Relaxed structures: HfC on GaP(001)

The contact is strained to fit the semiconductor's face, in one or more orientations, and the learned potential PET-MAD chose the terminations. DFT then relaxed each cell, with the semiconductor's middle held.

A periodic cell with two interfaces (C25Ga24Hf30P27), relaxed in r2SCAN:
106
Lattice="3.8537 3.8537 0 -7.7075 3.8537 0 -0.3633 -2.6845 39.0445" pbc="T T T"
P -3.854 1.927 0.681
P 0 1.927 0.681
P -3.854 5.781 0.681
Ga -1.927 1.927 2.044
Ga 1.927 1.927 2.044
Ga -1.927 5.781 2.044
P -5.781 3.854 3.406
P -1.927 3.854 3.406
P 1.927 3.854 3.406
Ga 0 0 4.769
Ga -3.854 3.854 4.769
Ga 0 3.854 4.769
P -3.866 1.923 6.126
P 0.008 1.928 6.136
P -3.832 5.779 6.138
Ga -1.94 1.933 7.47
Ga 1.95 1.922 7.491
Ga -1.912 5.757 7.53
P 1.932 3.873 8.828
P -1.936 3.807 8.894
P -5.719 3.853 8.861
Ga 0.027 0.04 10.13
Ga 0.025 3.805 10.2
Ga -3.834 3.825 10.329
P -4.153 1.803 11.588
P 0.313 1.878 11.589
P -3.85 5.918 11.573
Hf -0.655 0.494 13.541
Hf 0.039 3.621 13.527
Hf -5.326 5.15 13.54
Hf -2.992 2.808 13.616
Hf -2.191 5.858 13.56
C -1.192 2.275 14.747
C 1.851 3.038 14.681
C -6.638 3.814 14.698
C -4.248 1.532 14.816
C -3.523 4.612 14.758
Hf -2.489 1.007 16.205
Hf 0.589 1.777 16.196
Hf -4.794 3.314 16.211
Hf -1.715 4.088 16.21
Hf -4.023 6.391 16.201
C -0.695 0.474 17.488
C -6.099 2.023 17.495
C -3.009 2.789 17.503
C 0.078 3.553 17.49
C -5.327 5.105 17.485
Hf -4.298 1.501 18.873
Hf -1.214 2.272 18.866
Hf 1.87 3.043 18.864
Hf -6.608 3.813 18.868
Hf -3.527 4.582 18.873
C -0.192 -1.334 20.206
C -2.506 0.977 20.207
C 0.578 1.749 20.204
C -4.817 3.292 20.211
C -1.734 4.064 20.207
Hf -0.712 0.459 21.542
Hf 2.368 1.227 21.547
Hf -6.11 1.999 21.549
Hf -3.024 2.768 21.546
Hf 0.058 3.541 21.54
C 1.085 -0.062 22.925
C -4.317 1.489 22.923
C -1.23 2.252 22.91
C 1.858 3.018 22.921
C -3.544 4.569 22.931
Hf -0.218 -1.346 24.216
Hf -2.524 0.952 24.203
Hf 0.555 1.73 24.206
Hf -4.831 3.267 24.217
Hf -1.753 4.033 24.203
C 0.026 3.492 25.598
C -0.717 0.429 25.658
C 2.379 1.24 25.73
C -6.106 2.027 25.718
C -3.047 2.768 25.663
Hf -1.241 2.23 26.797
Hf -2.056 -0.798 26.888
Hf 1.065 -0.099 26.869
Hf -4.298 1.43 26.854
Hf -3.59 4.568 26.877
P -0.325 -1.059 28.823
P -4.36 3.093 28.84
P -0.251 3.405 28.824
Ga -2.268 3.082 30.088
Ga -2.253 -0.78 30.212
Ga -6.187 3.077 30.279
P -2.255 1.181 31.519
P -6.147 1.117 31.551
P 1.541 1.168 31.582
Ga -4.2 1.163 32.892
Ga -0.375 1.18 32.93
Ga -4.215 5.014 32.917
P -0.363 -0.758 34.276
P -4.217 3.096 34.276
P -0.363 3.096 34.276
Ga -2.29 -0.758 35.638
Ga -6.144 3.096 35.638
Ga -2.29 3.096 35.638
P -6.144 1.169 37.001
P -2.29 1.169 37.001
P 1.564 1.169 37.001
Ga -4.217 1.169 38.363
Ga -0.363 1.169 38.363
Ga -4.217 5.023 38.363
